Relaxed structures from a DFT study of these cases:
- Au (Fm-3m)
- pseudomorphic Au on Pt(111)

They can include metastable forms and reference structures, such as a clean host or a free molecule. Learned potentials proposed many of the starting structures, and made any amorphous part.

Whole layers (AuPt8), relaxed in r2SCAN+rVV10 with the first 2 atoms held:
9
Lattice="2.7759 0 0 1.3879 2.404 0 0 0 37.9" pbc="T T F"
Pt 1.388 0.801 2
Pt 2.776 1.603 4.266
Pt 4.162 2.403 6.522
Pt 1.384 0.799 8.78
Pt 2.771 1.6 11.046
Pt 4.158 2.401 13.31
Pt 1.382 0.798 15.574
Pt 2.77 1.599 17.864
Au 4.157 2.4 20.283

Whole layers (AuPt8), relaxed in r2SCAN+rVV10 with the first 2 atoms held:
9
Lattice="2.7759 0 0 1.3879 2.404 0 0 0 37.9" pbc="T T F"
Pt 1.388 0.801 2
Pt 2.776 1.603 4.266
Pt 2.776 0.001 6.521
Pt 1.389 0.803 8.78
Pt 2.777 1.605 11.047
Pt 2.777 0.003 13.31
Pt 1.388 0.805 15.571
Pt 2.776 1.606 17.872
Au 1.388 0.805 20.316

Whole layers (AuPt8), relaxed in PBEsol with the first 2 atoms held:
9
Lattice="2.7707 0 0 1.3854 2.3995 0 0 0 37.8295" pbc="T T F"
Pt 1.385 0.8 1.996
Pt 2.771 1.6 4.259
Pt 0.001 0.001 6.509
Pt 1.388 0.801 8.763
Pt 2.774 1.602 11.025
Pt 0.004 0.002 13.285
Pt 1.391 0.802 15.544
Pt 2.776 1.603 17.824
Au 0.006 0.003 20.221

Whole layers (AuPt8), relaxed in rev-vdW-DF2 with the first 2 atoms held:
9
Lattice="2.7964 0 0 1.3982 2.4218 0 0 0 38.1801" pbc="T T F"
Pt 1.398 0.807 2.015
Pt 2.796 1.615 4.298
Pt 4.194 2.421 6.569
Pt 1.397 0.806 8.844
Pt 2.794 1.613 11.127
Pt 4.192 2.42 13.408
Pt 1.395 0.806 15.688
Pt 2.793 1.613 17.991
Au 4.191 2.42 20.424

Whole layers (AuPt8), relaxed in RPBE with the first 2 atoms held:
9
Lattice="2.8235 0 0 1.4117 2.4452 0 0 0 38.5496" pbc="T T F"
Pt 1.412 0.815 2.034
Pt 2.823 1.63 4.34
Pt 4.234 2.445 6.631
Pt 1.41 0.814 8.928
Pt 2.821 1.629 11.233
Pt 4.232 2.443 13.536
Pt 1.408 0.813 15.837
Pt 2.82 1.628 18.163
Au 4.231 2.443 20.64

Whole layers (Au2Pt8, net moment 0.9 μB), relaxed in r2SCAN+rVV10 with the first 2 atoms held:
10
Lattice="2.7759 0 0 1.3879 2.404 0 0 0 37.9" pbc="T T F"
Pt 1.388 0.801 2
Pt 2.776 1.603 4.266
Pt 2.775 0.001 6.522
Pt 1.385 0.803 8.781
Pt 2.773 1.605 11.048
Pt 2.772 0.004 13.314
Pt 1.383 0.806 15.584
Pt 2.771 1.607 17.871
Au 2.768 0.003 20.261
Au 1.376 0.802 22.805

Whole layers (Au2Pt8, net moment 0.9 μB), relaxed in r2SCAN+rVV10 with the first 2 atoms held:
10
Lattice="2.7759 0 0 1.3879 2.404 0 0 0 37.9" pbc="T T F"
Pt 1.388 0.801 2
Pt 2.776 1.603 4.266
Pt 0.004 0.003 6.521
Pt 1.397 0.809 8.781
Pt 2.789 1.614 11.047
Pt 0.016 0.015 13.313
Pt 1.407 0.819 15.582
Pt 2.797 1.623 17.869
Au 0.025 0.024 20.265
Au 2.805 1.631 22.818

Whole layers (Au2Pt8), relaxed in PBEsol with the first 2 atoms held:
10
Lattice="2.7707 0 0 1.3854 2.3995 0 0 0 37.8295" pbc="T T F"
Pt 1.385 0.8 1.996
Pt 2.771 1.6 4.259
Pt 2.768 0.004 6.509
Pt 1.38 0.809 8.764
Pt 2.763 1.613 11.027
Pt 2.761 0.017 13.289
Pt 1.374 0.82 15.553
Pt 2.758 1.623 17.83
Au 2.755 0.029 20.207
Au 1.368 0.834 22.713

Whole layers (Au2Pt8), relaxed in rev-vdW-DF2 with the first 2 atoms held:
10
Lattice="2.7964 0 0 1.3982 2.4218 0 0 0 38.1801" pbc="T T F"
Pt 1.398 0.807 2.015
Pt 2.796 1.615 4.298
Pt 1.399 2.421 6.569
Pt 1.399 0.806 8.845
Pt 2.798 1.612 11.128
Pt 1.401 2.419 13.411
Pt 1.401 0.804 15.696
Pt 2.8 1.611 17.996
Au 1.401 2.418 20.404
Au 1.402 0.803 22.963

Whole layers (Au2Pt8), relaxed in RPBE with the first 2 atoms held:
10
Lattice="2.8235 0 0 1.4117 2.4452 0 0 0 38.5496" pbc="T T F"
Pt 1.412 0.815 2.034
Pt 2.823 1.63 4.34
Pt 0.001 0 6.632
Pt 1.413 0.815 8.931
Pt 2.825 1.63 11.236
Pt 1.413 2.445 13.541
Pt 1.413 0.815 15.848
Pt 2.824 1.631 18.172
Au 2.824 0.002 20.619
Au 1.411 0.818 23.266

Whole layers (Au3Pt8, net moment 0.8 μB), relaxed in r2SCAN+rVV10 with the first 2 atoms held:
11
Lattice="2.7759 0 0 1.3879 2.404 0 0 0 37.9" pbc="T T F"
Pt 1.388 0.801 2
Pt 2.776 1.603 4.266
Pt 2.775 0 6.521
Pt 1.387 0.802 8.781
Pt 2.775 1.603 11.048
Pt 2.775 0.001 13.314
Pt 1.387 0.802 15.582
Pt 2.775 1.603 17.868
Au 1.389 2.403 20.252
Au 1.392 0.796 22.739
Au 2.781 1.595 25.334

Whole layers (Au3Pt8, net moment 0.8 μB), relaxed in r2SCAN+rVV10 with the first 2 atoms held:
11
Lattice="2.7759 0 0 1.3879 2.404 0 0 0 37.9" pbc="T T F"
Pt 1.388 0.801 2
Pt 2.776 1.603 4.266
Pt 1.387 2.403 6.521
Pt 1.387 0.8 8.781
Pt 2.774 1.601 11.048
Pt 4.161 2.402 13.314
Pt 1.385 0.799 15.582
Pt 2.773 1.6 17.867
Au 4.16 2.401 20.252
Au 1.384 0.797 22.742
Au 4.161 2.401 25.343

Whole layers (Au3Pt8), relaxed in PBEsol with the first 2 atoms held:
11
Lattice="2.7707 0 0 1.3854 2.3995 0 0 0 37.8295" pbc="T T F"
Pt 1.385 0.8 1.996
Pt 2.771 1.6 4.259
Pt 2.772 0.006 6.508
Pt 1.388 0.812 8.763
Pt 2.774 1.618 11.025
Pt 2.776 0.023 13.286
Pt 1.392 0.828 15.549
Pt 2.779 1.632 17.826
Au 2.783 0.038 20.199
Au 1.405 0.849 22.661
Au 2.794 1.655 25.201

Whole layers (Au3Pt8), relaxed in rev-vdW-DF2 with the first 2 atoms held:
11
Lattice="2.7964 0 0 1.3982 2.4218 0 0 0 38.1801" pbc="T T F"
Pt 1.398 0.807 2.015
Pt 2.796 1.615 4.298
Pt 0 0 6.569
Pt 1.398 0.807 8.844
Pt 2.796 1.615 11.127
Pt 0 0 13.409
Pt 1.398 0.807 15.693
Pt 2.796 1.614 17.992
Au 0 0 20.393
Au 1.4 0.804 22.899
Au 2.8 1.609 25.509

Whole layers (Au3Pt8), relaxed in RPBE with the first 2 atoms held:
11
Lattice="2.8235 0 0 1.4117 2.4452 0 0 0 38.5496" pbc="T T F"
Pt 1.412 0.815 2.034
Pt 2.823 1.63 4.34
Pt 2.822 0 6.631
Pt 1.408 0.815 8.927
Pt 2.818 1.63 11.231
Pt 2.817 0 13.535
Pt 1.404 0.815 15.84
Pt 2.815 1.63 18.162
Au 2.814 0 20.601
Au 1.402 0.814 23.178
Au 2.814 1.628 25.908

Whole layers (AuPt8), relaxed in r2SCAN+rVV10 with the first 2 atoms held:
9
Lattice="2.7759 0 0 1.3879 2.404 0 0 0 37.9" pbc="T T F"
Pt 1.388 0.801 2
Pt 2.776 1.603 4.266
Pt 4.161 2.403 6.521
Pt 1.383 0.799 8.779
Pt 2.77 1.599 11.041
Pt 4.156 2.399 13.31
Pt 1.379 0.796 15.59
Au 2.765 1.597 17.968
Pt 4.152 2.397 20.349

Whole layers (AuPt8), relaxed in r2SCAN+rVV10 with the first 2 atoms held:
9
Lattice="2.7759 0 0 1.3879 2.404 0 0 0 37.9" pbc="T T F"
Pt 1.388 0.801 2
Pt 2.776 1.603 4.266
Pt 2.773 0.001 6.521
Pt 1.382 0.803 8.779
Pt 2.767 1.606 11.043
Pt 2.765 0.004 13.312
Pt 1.375 0.805 15.59
Au 2.762 1.607 17.98
Pt 1.372 0.806 20.376

Whole layers (AuPt8), relaxed in PBEsol with the first 2 atoms held:
9
Lattice="2.7707 0 0 1.3854 2.3995 0 0 0 37.8295" pbc="T T F"
Pt 1.385 0.8 1.996
Pt 2.771 1.6 4.259
Pt 0.004 0.002 6.508
Pt 1.392 0.803 8.761
Pt 2.78 1.605 11.018
Pt 0.012 0.007 13.281
Pt 1.399 0.807 15.55
Au 2.786 1.608 17.915
Pt 0.016 0.009 20.277

Whole layers (AuPt8), relaxed in rev-vdW-DF2 with the first 2 atoms held:
9
Lattice="2.7964 0 0 1.3982 2.4218 0 0 0 38.1801" pbc="T T F"
Pt 1.398 0.807 2.015
Pt 2.796 1.615 4.298
Pt 0.002 0.001 6.569
Pt 1.402 0.809 8.845
Pt 2.801 1.617 11.125
Pt 0.006 0.004 13.41
Pt 1.405 0.811 15.703
Au 2.805 1.619 18.098
Pt 0.009 0.005 20.491

Whole layers (AuPt8), relaxed in RPBE with the first 2 atoms held:
9
Lattice="2.8235 0 0 1.4117 2.4452 0 0 0 38.5496" pbc="T T F"
Pt 1.412 0.815 2.034
Pt 2.823 1.63 4.34
Pt 0.001 0.001 6.631
Pt 1.415 0.817 8.928
Pt 2.829 1.633 11.229
Pt 0.006 0.004 13.536
Pt 1.42 0.82 15.854
Au 2.833 1.636 18.288
Pt 0.01 0.006 20.721
